Relaxed surfaces of InI (Cmcm)

Miller indices refer to the conventional cell with roughly a = 4.7 Å, b = 12.5 Å, c = 4.8 Å. A slab's termination, or an adsorbate's site, needn't be the most stable one. Unless it was free, the lattice is the bulk crystal's, which may come from another functional.

A (111) slab (10 I and 10 In atoms), relaxed in r2SCAN+rVV10:
20
Lattice="6.7484 0 0 1.7287 6.5466 0 0 0 28.3584" pbc="T T F"
In 0.883 2.7 7.313
I 4.357 3.285 7.334
I 7.725 5.856 8.018
In 4.321 6.265 8.256
In 4.291 1.875 10.324
I 0.914 2.445 10.55
I 4.283 4.971 11.25
In 7.648 5.598 11.382
In 0.816 1.026 13.696
I 4.196 1.574 13.851
I 7.572 4.103 14.507
In 4.203 4.652 14.662
In 4.121 0.079 16.976
I 0.737 0.706 17.108
I 4.106 3.233 17.808
In 7.477 3.803 18.035
In 2.428 5.959 20.102
I 5.772 6.368 20.341
I 0.662 2.392 21.025
In 4.137 2.978 21.045

A (101) slab (14 I and 14 In atoms), relaxed in r2SCAN+rVV10:
28
Lattice="6.7484 0 0 0 12.6512 0 0 0 24.4596" pbc="T T F"
I 5.956 8.161 7.186
I 2.582 10.815 7.186
In 2.485 7.625 7.295
In 5.859 11.352 7.295
I 4.199 1.839 8.866
I 0.825 4.487 8.866
In 0.776 1.349 9.001
In 4.15 4.977 9.001
In 5.897 7.59 10.372
In 2.523 11.387 10.372
I 2.514 8.169 10.509
I 5.888 10.808 10.509
In 4.114 1.16 12.23
I 0.74 1.868 12.23
I 4.114 4.458 12.23
In 0.74 5.166 12.23
I 5.714 8.169 13.951
I 2.339 10.808 13.951
In 2.331 7.59 14.088
In 5.705 11.387 14.088
In 0.703 1.349 15.458
In 4.077 4.977 15.458
I 4.029 1.839 15.593
I 0.655 4.487 15.593
In 5.743 7.625 17.164
In 2.369 11.352 17.164
I 2.272 8.161 17.273
I 5.646 10.815 17.273

A (201) slab (14 I and 14 In atoms), relaxed in r2SCAN+rVV10:
28
Lattice="8.2496 0 0 -1.451 8.121 0 0 0 28.3107" pbc="T T F"
I -0.164 2.827 7.191
In 5.793 5.034 7.467
I -0.023 6.974 8.242
In 2.229 4.732 8.266
I 4.034 7.728 9.254
In 3.039 1.597 9.504
In 7.928 1.611 10.118
I 5.539 3.774 10.447
I 1.376 4.515 11.396
In -1.054 6.678 11.527
In 3.895 6.598 12.38
I 2.881 0.542 12.532
I 6.889 1.313 13.632
In 4.521 3.471 13.747
In 1.136 3.286 14.564
I 7.017 5.444 14.679
I 2.776 6.215 15.778
In 1.761 0.159 15.93
In 6.71 0.079 16.784
I 4.28 2.242 16.915
I 0.117 2.982 17.864
In 5.978 5.146 18.193
In 2.617 5.159 18.806
I 0.172 7.149 19.057
In 3.428 2.025 20.045
I 4.228 7.903 20.069
In -0.136 1.722 20.844
I 5.82 3.93 21.119

A (001) slab (12 I and 12 In atoms), relaxed in r2SCAN+rVV10:
24
Lattice="6.771 0 0 3.4458 9.0251 0 0 0 28.4781" pbc="T T F"
I 4.294 6.138 7.205
In 7.238 5.051 7.411
I 5.895 2.897 9.495
In 3.047 4.203 9.51
I 7.651 7.413 9.532
In 4.494 8.427 9.505
In 7.369 4.895 11.84
I 4.324 6.084 11.839
In 5.565 0.491 11.904
I 2.615 1.592 11.921
I 7.626 7.416 14.226
In 4.63 8.568 14.219
I 5.903 2.903 14.252
In 2.907 4.056 14.259
In 5.646 0.382 16.638
I 2.601 1.572 16.64
In 7.288 5.003 16.574
I 4.338 6.105 16.557
I 5.928 2.9 18.946
In 2.771 3.914 18.974
I 7.618 7.409 18.983
In 4.77 8.715 18.968
In 5.515 0.538 21.067
I 2.571 1.625 21.273
